Relaxed structures: GaAs0.1875Sb0.8125/AlAs on AlAs0.71Sb0.29(110)

Each layer is strained to the substrate's lattice, and an alloy is one quasirandom cell.

Bulk GaAs0.1875Sb0.8125, strained in its (110) plane (3 As, 16 Ga and 13 Sb atoms), relaxed in r2SCAN+rVV10:
32
Lattice="8.2166 0 0 0 11.62 0 0 0 8.7217" pbc="T T T"
Ga 4.114 0.001 1.101
As 2.006 4.339 1.13
Sb 6.182 4.331 1.12
Ga 4.002 5.734 1.111
Sb 2.019 10.14 1.122
Sb 6.204 10.133 1.123
Ga 0.001 0.113 1.198
Ga 0.076 5.835 1.188
Ga 1.976 2.937 3.177
Sb 4.097 1.446 3.251
As 0.026 1.469 3.251
Ga 6.257 2.857 3.265
As 0.021 7.213 3.251
Sb 4.095 7.204 3.26
Ga 6.259 8.635 3.257
Ga 1.966 8.663 3.268
Ga 0.019 0.135 5.339
Ga 0.015 5.913 5.342
Ga 4.095 0.031 5.436
Sb 2.022 4.311 5.432
Sb 6.2 4.333 5.416
Ga 4.101 5.813 5.445
Sb 2.02 10.14 5.414
Sb 6.2 10.144 5.416
Sb 0.015 1.429 7.646
Sb 4.087 1.46 7.648
Ga 6.186 2.961 7.63
Sb 0.017 7.189 7.64
Ga 6.191 8.744 7.642
Ga 2.025 8.773 7.629
Ga 2.019 3.033 7.747
Sb 4.09 7.22 7.652

Bulk AlAs, strained in its (110) plane (AlAs), relaxed in r2SCAN+rVV10:
{"group": "Imm2", "cell": {"a": 3.951, "b": 4.108, "c": 5.81}, "sites": [["Al", "2b", 0, 0.5, 0.2525], ["As", "2a", 0, 0, 0.4975]]}

A superlattice of the two layers (32 Al, 38 As, 32 Ga and 26 Sb atoms), relaxed in r2SCAN:
128
Lattice="8.2166 0 0 0 11.62 0 0 0 33.2489" pbc="T T T"
Ga 4.111 0.053 1.031
Ga 4.009 5.782 1.042
Ga 0 0.179 1.125
As 2.007 4.36 1.089
Sb 6.189 4.351 1.089
Ga 0.076 5.893 1.12
Sb 2.013 10.165 1.081
Sb 6.206 10.162 1.092
As 0.025 1.511 3.207
Sb 4.097 1.482 3.207
Ga 1.978 2.989 3.158
Sb 4.093 7.245 3.211
As 0.022 7.258 3.206
Ga 6.257 8.691 3.243
Ga 6.255 2.909 3.255
Ga 1.966 8.721 3.251
Ga 0.017 0.18 5.301
Ga 0.012 5.958 5.302
Ga 4.093 0.076 5.403
Sb 2.019 4.355 5.411
Sb 6.196 4.377 5.408
Ga 4.097 5.861 5.408
Sb 2.018 10.182 5.406
Sb 6.199 10.188 5.405
Sb 0.012 1.468 7.614
Sb 4.085 1.503 7.619
Ga 6.185 3.005 7.624
Sb 0.017 7.23 7.608
Sb 4.09 7.268 7.62
Ga 2.022 8.82 7.626
Ga 6.193 8.788 7.628
Ga 2.015 3.074 7.723
Ga 4.113 0.046 9.796
As 2.008 4.386 9.823
Sb 6.18 4.373 9.841
Ga 4.002 5.782 9.799
Sb 2.018 10.182 9.847
Sb 6.2 10.172 9.835
Ga 8.214 0.154 9.89
Ga 0.075 5.877 9.878
As 0.026 1.521 11.934
Sb 4.094 1.493 11.946
Ga 1.975 2.992 11.872
As 0.022 7.255 11.941
Ga 6.255 2.907 11.999
Sb 4.091 7.24 11.957
Ga 1.965 8.708 12.005
Ga 6.256 8.67 11.969
Ga 0.01 0.191 14.013
Ga 0.007 5.982 14.041
Ga 4.099 0.059 14.114
Sb 2.012 4.36 14.129
Ga 4.104 5.853 14.145
Sb 6.207 10.184 14.123
Sb 6.207 4.37 14.172
Sb 2.008 10.179 14.168
Sb 4.111 1.446 16.34
Sb 8.213 1.429 16.333
Sb 4.111 7.273 16.345
Sb 8.214 7.255 16.337
Ga 2.039 3.008 16.397
Ga 6.177 3.015 16.419
Ga 2.039 8.833 16.425
Ga 6.178 8.846 16.398
As 2.06 4.344 18.465
As 6.159 4.344 18.482
Al 4.111 5.733 18.503
Al 8.216 5.714 18.497
As 2.06 10.157 18.489
As 6.159 10.154 18.479
Al 0 11.522 18.502
Al 4.11 11.54 18.507
As 0.001 1.43 20.435
As 4.109 1.431 20.448
Al 2.056 2.839 20.421
Al 6.162 2.837 20.428
As 0.001 7.236 20.435
As 4.109 7.237 20.449
Al 2.056 8.644 20.43
Al 6.162 8.645 20.427
As 2.054 4.33 22.398
As 6.164 4.331 22.397
Al 0.001 5.753 22.41
Al 4.109 5.751 22.415
As 2.054 10.141 22.397
As 6.164 10.141 22.397
Al 0.002 11.565 22.409
Al 4.109 11.563 22.414
As 0.001 1.428 24.386
As 4.109 1.429 24.385
Al 2.054 2.854 24.382
Al 6.164 2.851 24.372
As 0.001 7.236 24.385
As 4.109 7.237 24.385
Al 2.054 8.66 24.371
Al 6.164 8.661 24.375
As 6.164 4.333 26.343
As 2.054 10.144 26.341
As 6.164 10.145 26.347
As 2.054 4.331 26.364
Al 0.001 5.758 26.364
Al 4.11 5.756 26.36
Al 0.001 11.568 26.363
Al 4.109 11.565 26.357
As 4.111 1.423 28.334
As 8.215 1.421 28.349
Al 2.055 2.842 28.34
Al 6.163 2.847 28.311
As 4.111 7.244 28.331
As 8.215 7.241 28.344
Al 2.055 8.662 28.31
Al 6.163 8.671 28.325
As 2.06 4.335 30.308
As 6.158 4.337 30.268
Al 0.004 5.732 30.309
Al 4.106 5.749 30.299
As 2.059 10.147 30.273
As 6.158 10.146 30.307
Al 0.008 11.556 30.334
Al 4.101 11.571 30.32
Al 6.17 2.815 32.198
Al 2.045 8.616 32.192
Al 6.173 8.589 32.224
As 0.02 1.47 32.278
As 4.086 1.471 32.271
Al 2.042 2.906 32.316
As 0.017 7.214 32.275
As 4.092 7.216 32.273
